Relaxed structures from a DFT study of an O vacancy near the interface of amorphous HfO2 on monolayer MoS2

They can include metastable forms and reference structures, such as a clean host or a free molecule. Learned potentials proposed many of the starting structures, and made any amorphous part.

A reaction's end (H9Hf46Mo16O95S32, charge +1), relaxed in r2SCAN+rVV10:
198
Lattice="12.6898 0 0 0 10.9897 0 0 0 19.6023" pbc="T T T"
S 1.39 1.429 1.538
S 4.541 1.436 1.543
S 7.71 1.429 1.507
S 10.915 1.435 1.541
S 6.126 4.166 1.526
S 9.327 4.152 1.521
S 12.505 4.158 1.53
S 1.398 6.915 1.52
S 7.714 6.917 1.493
S 10.914 6.898 1.48
S 2.984 9.686 1.523
S 6.129 9.688 1.538
S 9.324 9.697 1.5
S 12.519 9.68 1.485
S 2.966 4.169 1.568
S 4.53 6.941 1.555
Mo 9.31 6.004 3.043
Mo 10.924 8.743 3.017
Mo 7.723 8.75 3.047
Mo 2.963 0.514 3.1
Mo 6.138 0.518 3.091
Mo 9.301 0.52 3.065
Mo 12.495 0.496 3.082
Mo 1.383 3.251 3.114
Mo 4.557 3.26 3.109
Mo 7.725 3.259 3.067
Mo 10.909 3.266 3.096
Mo 2.97 6.007 3.105
Mo 6.141 6.009 3.071
Mo 12.495 6.001 3.067
Mo 1.396 8.75 3.062
Mo 4.558 8.766 3.097
S 1.362 1.408 4.646
S 7.724 1.437 4.636
S 10.877 1.412 4.643
S 6.159 4.188 4.635
S 9.306 4.191 4.627
S 1.381 6.927 4.638
S 4.574 6.928 4.642
S 7.737 6.929 4.606
S 10.887 6.925 4.581
S 9.331 9.635 4.554
S 12.494 9.634 4.593
S 2.963 9.664 4.646
S 6.163 9.668 4.645
S 4.553 1.424 4.662
S 2.98 4.177 4.678
S 12.486 4.193 4.653
H 8.997 10.014 6.665
H 11.38 7.274 6.888
H 8.989 3.373 7.121
H 6.314 5.364 7.35
O 11.926 10.62 7.29
O 9.146 10.683 7.345
O 2.301 1.862 7.379
O 12.201 7.385 7.39
Hf 10.69 1.112 7.505
O 12.052 2.487 7.51
O 6.657 6.253 7.533
O 3.62 6.58 7.528
O 5.298 3.786 7.78
O 1.63 4.595 7.77
O 4.356 9.643 7.762
O 8.917 2.789 7.898
O 1.92 9.671 7.953
Hf 3.162 0.338 8.215
O 5.168 1.012 8.201
Hf 3.621 4.764 8.225
O 11.112 4.891 8.449
Hf 12.652 9.207 8.396
Hf 0.969 2.721 8.52
O 7.575 8.887 8.476
Hf 6.638 2.55 8.609
Hf 0.152 5.768 8.629
Hf 3.273 8.127 8.649
Hf 6.006 10.13 8.796
O 1.312 7.457 9.11
O 7.49 0.621 9.204
Hf 7.19 6.95 9.25
O 10.421 0.68 9.409
O 9.124 6.374 9.409
O 10.721 8.795 9.398
Hf 9.1 9.994 9.398
O 7.437 4.397 9.533
Hf 9.593 4.353 9.641
O 5.279 7.994 9.567
O 3.202 3.071 9.688
H 3.983 2.497 9.807
O 0.806 4.163 10.119
O 3.59 5.58 10.102
O 3.085 0.176 10.21
O 0.456 9.731 10.312
O 5.904 2.498 10.451
O 12.188 6.497 10.462
O 11.148 3.178 10.598
O 5.749 10.542 10.71
O 3.055 8.288 10.786
O 8.447 8.499 10.845
O 8.542 2.63 10.924
Hf 10.201 7.317 10.947
O 6.485 6.2 11.097
Hf 1.113 0.539 11.186
Hf 0.857 7.934 11.207
Hf 10.291 1.542 11.285
Hf 4.597 6.907 11.341
O 8.848 10.905 11.29
Hf 7.07 1.025 11.387
O 10.227 5.306 11.409
Hf 2.757 4.082 11.518
Hf 6.777 4.138 11.535
Hf 12.165 4.673 11.706
Hf 3.991 10.161 11.777
O 1.45 5.581 12.017
O 1.78 2.297 12.114
O 11.63 8.263 12.109
O 12.023 0.749 12.171
O 4.804 4.346 12.212
O 5.208 8.6 12.447
O 2.054 10.288 12.469
Hf 8.251 9.294 12.753
O 4.535 0.603 12.961
O 6.824 2.43 12.967
O 8.134 4.678 12.998
O 9.282 7.391 12.988
O 1.483 7.941 13.062
O 7.11 10.876 13.146
O 3.728 6.584 13.199
O 9.78 1.707 13.256
O 12.296 3.58 13.394
O 9.94 9.843 13.51
O 2.728 4.077 13.654
O 12.157 6.163 13.671
Hf 11.147 0.385 14.142
Hf 1.747 6.132 14.052
Hf 11.042 7.969 14.072
Hf 1.311 2.6 14.178
O 5.992 6.001 14.189
Hf 8.509 3.026 14.256
Hf 5.038 7.829 14.338
Hf 5.851 0.891 14.405
Hf 4.603 4.535 14.448
Hf 8.04 6.294 14.379
O 7.191 8.332 14.38
Hf 1.586 9.502 14.398
O 12.236 9.632 14.531
O 1.719 0.568 14.678
O 3.519 9.1 14.857
O 4.749 2.53 15.075
O 9.978 6.188 15.143
Hf 11.535 4.795 15.208
O 12.43 1.762 15.35
O 0.907 4.583 15.344
O 10.159 3.274 15.442
O 1.294 7.582 15.407
O 7.486 1.793 15.481
O 7.789 4.539 15.479
O 3.368 5.813 15.513
O 5.683 10.28 15.6
O 10.156 0.556 15.805
O 9.938 8.726 15.867
O 2.243 2.623 16.111
O 5.224 7.811 16.372
O 11.963 6.546 16.462
O 7.835 6.942 16.456
O 5.267 4.521 16.562
Hf 7.062 8.904 16.598
Hf 1.264 0.738 16.738
O 1.615 9.7 16.665
Hf 3.87 9.527 16.861
Hf 11.201 2.094 17.047
Hf 4.221 2.489 17.064
Hf 10.142 7.13 17.118
O 8.061 10.546 17.113
O 11.803 4.086 17.172
O 3.331 0.554 17.28
Hf 1.204 4.008 17.314
Hf 7.189 5.08 17.31
Hf 0.789 7.753 17.289
O 12.048 0.138 17.407
Hf 10.235 10.201 17.361
Hf 7.731 1.566 17.459
Hf 3.781 6.008 17.47
O 3.038 7.932 17.811
O 5.789 1.581 17.863
O 1.602 5.944 17.876
O 0.529 2.226 18.019
O 3.238 4.013 18.045
O 11.568 8.491 17.95
O 7.827 3.442 18.099
O 5.632 9.497 18.121
O 9.72 1.272 18.186
O 9.136 5.675 18.222
O 8.895 8.532 18.23
O 5.663 6.067 18.503
H 5.816 10.37 18.5
H 9.508 4.904 18.668
H 5.831 6.779 19.131
H 8.76 8.374 19.171

A reaction's end (H9Hf46Mo16O95S32, charge +1), relaxed in r2SCAN+rVV10:
198
Lattice="12.6898 0 0 0 10.9897 0 0 0 19.6023" pbc="T T T"
S 1.452 1.516 1.535
S 4.605 1.523 1.541
S 7.768 1.512 1.511
S 10.977 1.516 1.542
S 6.191 4.248 1.533
S 9.388 4.226 1.527
S 12.562 4.236 1.526
S 1.458 6.996 1.51
S 7.771 6.996 1.496
S 10.971 6.975 1.472
S 3.049 9.771 1.516
S 6.193 9.779 1.538
S 9.383 9.779 1.489
S 12.58 9.767 1.478
S 3.03 4.256 1.565
S 4.597 7.025 1.556
Mo 9.371 6.083 3.039
Mo 7.785 8.833 3.044
Mo 10.984 8.823 3.005
Mo 3.026 0.602 3.092
Mo 6.198 0.606 3.095
Mo 9.36 0.6 3.061
Mo 12.56 0.581 3.081
Mo 1.444 3.336 3.108
Mo 4.617 3.344 3.107
Mo 7.786 3.338 3.074
Mo 10.97 3.344 3.099
Mo 3.029 6.093 3.1
Mo 6.2 6.091 3.076
Mo 12.555 6.082 3.058
Mo 1.458 8.832 3.051
Mo 4.622 8.85 3.09
S 9.397 9.716 4.547
S 1.432 1.497 4.645
S 7.788 1.516 4.638
S 10.936 1.488 4.647
S 6.217 4.268 4.639
S 9.369 4.272 4.63
S 12.548 4.278 4.647
S 1.437 7.013 4.63
S 4.629 7.014 4.641
S 7.801 7.012 4.603
S 10.947 7.007 4.567
S 12.555 9.712 4.578
S 3.029 9.751 4.627
S 6.223 9.751 4.644
S 4.608 1.512 4.657
S 3.039 4.263 4.673
H 8.984 10.067 6.666
H 11.236 7.074 6.978
H 9.068 3.399 7.136
H 1.945 10.161 7.061
H 6.32 5.381 7.273
O 11.899 10.627 7.282
O 12.076 7.28 7.41
O 9.128 10.712 7.37
Hf 10.689 1.133 7.531
O 12.064 2.495 7.518
O 6.658 6.249 7.526
O 1.696 9.321 7.472
O 2.245 1.475 7.575
O 3.632 6.661 7.65
O 1.651 4.595 7.755
O 5.556 1.07 7.938
O 8.964 2.812 7.907
O 5.277 3.75 7.877
O 4.046 10.081 8.239
Hf 3.629 4.813 8.3
Hf 12.464 9.121 8.335
Hf 1.006 2.726 8.505
O 11.089 4.906 8.473
O 7.568 8.867 8.476
Hf 6.794 2.613 8.61
Hf 3.155 8.283 8.618
Hf 0.155 5.738 8.698
Hf 3.713 1.206 8.772
Hf 5.994 10.121 8.763
O 1.244 7.52 9.117
O 7.522 0.548 9.295
Hf 7.181 6.924 9.255
O 10.41 0.671 9.436
O 9.125 6.404 9.433
O 10.679 8.77 9.398
Hf 9.058 9.999 9.422
O 7.462 4.45 9.548
O 5.278 8.045 9.494
O 3.092 3.038 9.58
Hf 9.616 4.381 9.683
O 0.675 4.175 10.056
O 0.434 9.831 10.145
O 3.599 5.503 10.198
O 2.973 0.359 10.42
O 5.913 2.461 10.389
O 12.216 6.534 10.538
O 5.574 10.659 10.636
O 11.095 3.18 10.665
O 3.017 8.357 10.72
O 8.492 2.605 10.892
O 8.411 8.49 10.868
Hf 10.194 7.314 10.981
O 6.402 6.174 11.086
Hf 1.02 0.564 11.205
Hf 0.801 8.095 11.197
Hf 10.257 1.532 11.315
Hf 4.558 7.004 11.262
O 8.846 10.878 11.346
Hf 7.055 0.991 11.377
O 10.228 5.326 11.43
Hf 2.857 3.954 11.521
Hf 6.761 4.103 11.546
Hf 12.178 4.66 11.748
Hf 3.907 10.196 11.842
O 1.714 2.279 12.13
O 1.473 5.348 12.069
O 11.603 8.346 12.123
O 11.954 0.714 12.215
O 4.83 4.139 12.278
O 5.154 8.621 12.44
O 1.884 10.155 12.41
Hf 8.228 9.26 12.777
O 6.822 2.364 12.969
O 8.121 4.631 12.995
O 9.271 7.362 12.998
O 1.471 7.837 13.021
O 4.397 0.579 13.082
O 3.728 6.524 13.089
O 6.989 10.79 13.089
O 9.736 1.669 13.281
O 12.245 3.528 13.431
O 12.119 6.119 13.631
O 9.891 9.81 13.577
O 2.769 3.97 13.707
Hf 1.773 6.051 14.021
Hf 11.018 7.925 14.104
Hf 11.109 0.345 14.177
Hf 1.282 2.56 14.192
O 5.978 5.934 14.163
Hf 8.482 2.983 14.287
Hf 4.991 7.737 14.306
Hf 5.838 0.835 14.426
Hf 8.012 6.251 14.383
O 7.146 8.277 14.368
Hf 1.543 9.419 14.391
Hf 4.626 4.434 14.466
O 12.202 9.581 14.562
O 1.666 0.501 14.656
O 3.501 9.065 14.813
O 4.757 2.456 15.132
O 9.945 6.126 15.144
Hf 11.517 4.746 15.193
O 0.903 4.54 15.337
O 12.4 1.713 15.375
O 1.288 7.518 15.374
O 7.47 1.729 15.498
O 10.129 3.233 15.465
O 7.737 4.495 15.481
O 3.412 5.824 15.452
O 5.666 10.257 15.64
O 10.12 0.517 15.84
O 9.905 8.669 15.884
O 2.211 2.553 16.122
O 5.196 7.768 16.332
O 11.94 6.531 16.401
O 7.806 6.892 16.455
O 5.241 4.477 16.575
Hf 7.032 8.847 16.603
O 1.593 9.64 16.64
Hf 1.227 0.679 16.73
Hf 3.852 9.477 16.836
Hf 11.174 2.053 17.073
Hf 4.194 2.414 17.098
Hf 10.125 7.075 17.126
O 8.034 10.484 17.132
O 11.785 4.056 17.166
O 3.301 0.491 17.285
Hf 1.18 3.951 17.315
Hf 7.162 5.035 17.324
Hf 0.773 7.703 17.262
O 12.023 0.081 17.417
Hf 3.762 5.962 17.442
Hf 10.209 10.149 17.393
Hf 7.708 1.505 17.487
O 1.58 5.897 17.838
O 3.02 7.882 17.782
O 5.769 1.538 17.9
O 11.558 8.426 17.949
O 0.491 2.174 18.021
O 3.208 3.97 18.031
O 7.818 3.392 18.085
O 5.602 9.382 18.128
O 9.698 1.211 18.215
O 9.103 5.634 18.23
O 8.888 8.476 18.248
O 5.628 6.041 18.489
H 5.798 10.212 18.587
H 9.468 4.876 18.704
H 5.773 6.745 19.134
H 8.742 8.282 19.182

A reaction's end (H9Hf46Mo16O95S32, charge +1), relaxed in r2SCAN+rVV10:
198
Lattice="12.6898 0 0 0 10.9897 0 0 0 19.6023" pbc="T T T"
S 1.354 1.39 1.535
S 4.507 1.397 1.54
S 7.678 1.393 1.509
S 10.88 1.401 1.539
S 6.092 4.134 1.521
S 9.292 4.121 1.517
S 12.468 4.126 1.524
S 1.363 6.881 1.518
S 7.68 6.886 1.495
S 10.878 6.87 1.481
S 2.949 9.647 1.526
S 6.094 9.649 1.543
S 12.48 9.645 1.49
S 9.287 9.665 1.509
S 2.931 4.134 1.561
S 4.497 6.902 1.553
Mo 9.276 5.972 3.043
Mo 10.887 8.711 3.026
Mo 2.929 0.477 3.101
Mo 6.103 0.482 3.094
Mo 9.271 0.489 3.071
Mo 12.458 0.464 3.084
Mo 1.348 3.216 3.107
Mo 4.523 3.224 3.102
Mo 7.691 3.226 3.065
Mo 10.875 3.232 3.092
Mo 2.935 5.97 3.104
Mo 6.107 5.974 3.071
Mo 12.46 5.968 3.065
Mo 1.359 8.714 3.066
Mo 4.522 8.727 3.1
Mo 7.69 8.716 3.055
S 1.326 1.374 4.645
S 7.689 1.405 4.638
S 10.849 1.387 4.644
S 6.122 4.151 4.634
S 9.273 4.158 4.625
S 12.452 4.159 4.647
S 1.346 6.889 4.64
S 4.536 6.888 4.648
S 7.702 6.892 4.61
S 10.852 6.887 4.585
S 2.927 9.627 4.65
S 6.126 9.632 4.65
S 9.295 9.606 4.568
S 12.457 9.603 4.602
S 4.518 1.391 4.661
S 2.944 4.138 4.672
H 9.059 10.072 6.678
H 11.299 7.392 6.923
H 8.995 3.414 7.149
O 2.29 1.826 7.325
O 12.161 7.491 7.349
O 11.968 10.725 7.297
H 6.284 5.407 7.369
O 9.19 10.745 7.357
O 12.052 2.595 7.463
O 6.683 6.279 7.525
Hf 10.715 1.202 7.552
O 1.586 4.714 7.643
O 3.605 6.599 7.606
O 5.307 3.838 7.799
O 4.38 9.714 7.75
O 8.922 2.817 7.915
O 1.947 9.791 7.98
O 5.252 1.042 8.147
Hf 3.266 0.445 8.247
Hf 3.608 4.738 8.3
Hf 1.035 2.889 8.42
O 11.023 5.005 8.372
Hf 12.672 9.276 8.364
O 7.622 8.908 8.473
Hf 6.634 2.588 8.629
Hf 0.098 5.832 8.601
Hf 3.263 8.204 8.618
Hf 6.052 10.138 8.782
O 1.293 7.533 9.071
O 7.517 0.635 9.232
Hf 7.203 6.961 9.253
O 10.458 0.724 9.446
O 9.129 6.442 9.431
O 10.747 8.843 9.399
Hf 9.131 10.038 9.411
H 0.667 1.317 9.541
O 7.465 4.451 9.546
O 2.939 3.182 9.576
Hf 9.611 4.412 9.632
O 5.314 8.062 9.551
O 0.575 4.278 9.948
O 3.013 0.264 10.23
O 3.697 5.555 10.167
O 0.438 9.805 10.292
O 5.945 2.53 10.469
O 12.208 6.577 10.474
O 11.107 3.212 10.617
O 3.063 8.34 10.736
O 5.709 10.601 10.679
O 8.462 8.548 10.86
O 8.535 2.651 10.965
Hf 10.224 7.363 10.956
O 6.482 6.224 11.114
Hf 0.852 8.026 11.176
Hf 1.112 0.543 11.271
Hf 10.287 1.581 11.325
Hf 4.614 6.994 11.306
O 8.871 10.935 11.316
Hf 7.085 1.045 11.387
O 10.252 5.36 11.395
Hf 2.93 3.998 11.467
Hf 6.825 4.15 11.551
Hf 12.193 4.701 11.685
Hf 4.006 10.217 11.773
O 1.516 5.417 11.991
O 1.769 2.311 12.095
O 11.646 8.323 12.132
O 12.021 0.76 12.221
O 4.873 4.234 12.279
O 5.184 8.653 12.465
O 2.035 10.242 12.459
Hf 8.273 9.307 12.768
O 4.497 0.624 13
O 6.854 2.416 13.002
O 8.178 4.675 13.017
O 9.298 7.404 12.995
O 1.51 7.896 13.021
O 3.76 6.566 13.136
O 7.078 10.856 13.123
O 9.792 1.704 13.3
O 12.294 3.574 13.388
O 9.951 9.849 13.546
O 12.178 6.152 13.623
O 2.787 4.024 13.688
Hf 1.795 6.086 13.994
Hf 11.063 7.953 14.082
Hf 11.164 0.376 14.171
Hf 1.318 2.612 14.168
O 6.013 5.982 14.186
Hf 8.521 3.02 14.285
Hf 5.035 7.792 14.328
Hf 5.872 0.888 14.413
Hf 8.051 6.293 14.38
O 7.187 8.327 14.374
Hf 1.598 9.459 14.395
Hf 4.645 4.486 14.456
O 12.25 9.608 14.565
O 1.698 0.549 14.657
O 3.545 9.11 14.845
O 4.778 2.503 15.12
O 9.986 6.167 15.132
Hf 11.556 4.785 15.172
O 0.932 4.576 15.323
O 12.438 1.769 15.367
O 1.354 7.549 15.37
O 7.5 1.779 15.511
O 10.171 3.277 15.467
O 7.787 4.535 15.493
O 3.425 5.835 15.474
O 5.708 10.302 15.633
O 10.163 0.555 15.831
O 9.922 8.721 15.879
O 2.251 2.601 16.114
O 11.978 6.588 16.37
O 5.244 7.813 16.354
O 7.848 6.938 16.458
O 5.278 4.51 16.589
Hf 7.083 8.903 16.585
O 1.628 9.685 16.642
Hf 1.264 0.728 16.723
Hf 3.892 9.523 16.85
Hf 11.21 2.105 17.058
Hf 4.228 2.466 17.09
Hf 10.159 7.117 17.106
O 11.822 4.112 17.159
Hf 0.81 7.745 17.244
O 8.073 10.537 17.157
O 3.333 0.538 17.29
Hf 1.216 3.999 17.299
Hf 7.195 5.081 17.32
O 12.06 0.131 17.417
Hf 3.795 6.001 17.445
Hf 10.247 10.193 17.373
Hf 7.737 1.56 17.489
O 1.608 5.941 17.843
O 3.059 7.926 17.796
O 5.795 1.577 17.909
O 11.592 8.465 17.941
O 0.528 2.227 18.017
O 3.241 4.013 18.043
O 7.828 3.443 18.119
O 5.652 9.454 18.128
O 9.733 1.281 18.207
O 9.154 5.669 18.224
O 8.928 8.511 18.242
O 5.668 6.103 18.5
H 5.847 10.316 18.527
H 9.527 4.883 18.642
H 5.832 6.9 19.019
H 8.791 8.327 19.177

A reaction's end (H9Hf46Mo16O95S32, charge +1), relaxed in r2SCAN+rVV10:
198
Lattice="12.6898 0 0 0 10.9897 0 0 0 19.6023" pbc="T T T"
S 1.357 1.453 1.536
S 4.512 1.461 1.542
S 7.683 1.454 1.512
S 10.883 1.462 1.547
S 6.098 4.191 1.528
S 9.297 4.175 1.527
S 12.47 4.183 1.53
S 1.366 6.938 1.517
S 7.686 6.941 1.494
S 10.883 6.922 1.482
S 2.954 9.71 1.522
S 6.099 9.715 1.539
S 9.293 9.725 1.502
S 12.486 9.705 1.485
S 2.936 4.194 1.562
S 4.503 6.965 1.552
Mo 9.28 6.028 3.046
Mo 7.692 8.775 3.046
Mo 10.894 8.768 3.018
Mo 2.931 0.54 3.096
Mo 6.108 0.543 3.093
Mo 9.272 0.546 3.072
Mo 12.464 0.52 3.083
Mo 1.352 3.277 3.11
Mo 4.525 3.286 3.105
Mo 7.694 3.284 3.072
Mo 10.879 3.291 3.102
Mo 2.941 6.031 3.101
Mo 6.11 6.034 3.071
Mo 12.465 6.025 3.068
Mo 1.363 8.774 3.06
Mo 4.528 8.79 3.095
S 1.33 1.435 4.64
S 7.692 1.461 4.641
S 6.124 4.213 4.635
S 9.275 4.216 4.632
S 10.857 6.95 4.583
S 1.354 6.95 4.635
S 4.541 6.953 4.643
S 7.705 6.955 4.606
S 2.932 9.691 4.643
S 6.133 9.691 4.644
S 9.3 9.659 4.556
S 12.463 9.657 4.592
S 4.52 1.449 4.659
S 10.852 1.438 4.653
S 2.948 4.201 4.672
S 12.459 4.218 4.654
H 9.041 10.032 6.673
H 11.38 7.317 6.872
H 8.976 3.358 7.135
O 2.323 1.85 7.336
H 6.282 5.353 7.311
O 11.961 10.653 7.3
O 12.202 7.421 7.373
O 9.181 10.691 7.364
Hf 10.717 1.144 7.539
O 6.699 6.21 7.492
O 12.075 2.513 7.572
O 3.63 6.487 7.589
O 1.61 4.592 7.731
O 4.394 9.597 7.7
O 5.307 3.748 7.783
O 8.921 2.778 7.916
O 1.962 9.706 7.984
Hf 3.237 0.341 8.069
O 5.22 0.957 8.126
Hf 3.604 4.638 8.303
O 11.056 4.938 8.387
Hf 12.659 9.219 8.383
O 7.617 8.849 8.471
Hf 6.632 2.525 8.624
Hf 1.028 2.739 8.567
Hf 0.133 5.754 8.608
Hf 3.29 8.094 8.598
Hf 6.037 10.067 8.766
O 1.323 7.459 9.092
O 7.488 0.578 9.225
Hf 7.202 6.885 9.223
O 10.426 0.684 9.438
O 9.141 6.404 9.41
O 10.754 8.817 9.403
Hf 9.113 9.994 9.408
O 7.45 4.413 9.535
O 5.321 7.978 9.523
Hf 9.609 4.378 9.616
O 3.038 3.091 9.684
O 0.638 4.217 10.031
O 3.183 0.425 10.204
O 3.649 5.555 10.156
H 3.45 1.385 10.269
O 0.485 9.758 10.298
O 5.92 2.475 10.46
O 12.192 6.528 10.453
O 11.093 3.188 10.617
O 3.105 8.366 10.716
O 5.708 10.508 10.675
O 8.499 2.612 10.945
O 8.468 8.507 10.862
Hf 10.222 7.33 10.951
O 6.484 6.179 11.103
Hf 1.017 0.56 11.237
Hf 0.862 7.954 11.177
Hf 10.238 1.558 11.301
Hf 4.627 6.953 11.294
O 8.836 10.901 11.312
Hf 7.04 0.991 11.396
O 10.232 5.329 11.397
Hf 2.875 4.037 11.49
Hf 6.814 4.106 11.546
Hf 12.169 4.684 11.699
Hf 4.038 10.151 11.838
O 1.474 5.492 11.998
O 1.776 2.285 12.111
O 11.658 8.282 12.117
O 11.982 0.75 12.192
O 4.855 4.216 12.265
O 2.074 10.294 12.416
O 5.206 8.603 12.482
Hf 8.266 9.275 12.767
O 4.577 0.641 12.937
O 6.858 2.394 12.998
O 8.167 4.654 13.011
O 9.303 7.383 13.001
O 1.54 7.925 13.013
O 3.746 6.536 13.109
O 7.088 10.829 13.15
O 9.778 1.694 13.285
O 12.296 3.57 13.396
O 9.95 9.831 13.529
O 12.175 6.154 13.639
O 2.758 4.045 13.684
Hf 1.778 6.104 14.005
Hf 11.064 7.953 14.082
Hf 11.141 0.373 14.168
Hf 1.318 2.602 14.171
O 6.013 5.948 14.168
Hf 8.521 3.014 14.283
Hf 5.012 7.733 14.345
Hf 5.889 0.887 14.43
Hf 4.631 4.473 14.441
Hf 8.051 6.278 14.383
O 7.174 8.3 14.379
Hf 1.604 9.487 14.37
O 12.256 9.621 14.528
O 1.723 0.559 14.653
O 3.553 9.113 14.816
O 4.758 2.489 15.102
O 9.986 6.162 15.141
Hf 11.555 4.785 15.187
O 0.933 4.587 15.335
O 12.437 1.749 15.357
O 1.329 7.573 15.358
O 7.498 1.776 15.515
O 10.177 3.264 15.456
O 7.794 4.526 15.495
O 3.45 5.882 15.451
O 5.698 10.305 15.646
O 10.152 0.545 15.826
O 9.938 8.714 15.874
O 2.244 2.607 16.114
O 11.98 6.574 16.392
O 5.235 7.802 16.358
O 7.844 6.929 16.459
O 5.272 4.503 16.564
Hf 7.072 8.89 16.592
O 1.632 9.692 16.623
Hf 1.263 0.729 16.722
Hf 3.89 9.533 16.839
Hf 11.208 2.094 17.056
Hf 4.226 2.472 17.085
Hf 10.161 7.114 17.113
O 8.068 10.526 17.143
O 11.816 4.1 17.163
Hf 0.81 7.754 17.244
O 3.331 0.542 17.285
Hf 1.212 4 17.307
Hf 7.196 5.069 17.322
O 12.058 0.124 17.405
Hf 3.795 6.013 17.441
Hf 10.245 10.186 17.379
Hf 7.733 1.547 17.498
O 1.616 5.947 17.83
O 3.05 7.935 17.78
O 5.79 1.582 17.9
O 11.594 8.47 17.939
O 0.524 2.22 18.012
O 3.241 4.02 18.03
O 7.837 3.432 18.109
O 5.641 9.439 18.127
O 9.734 1.263 18.201
O 9.147 5.665 18.22
O 8.928 8.51 18.24
O 5.66 6.072 18.494
H 5.835 10.285 18.557
H 9.516 4.899 18.677
H 5.823 6.799 19.107
H 8.79 8.332 19.177
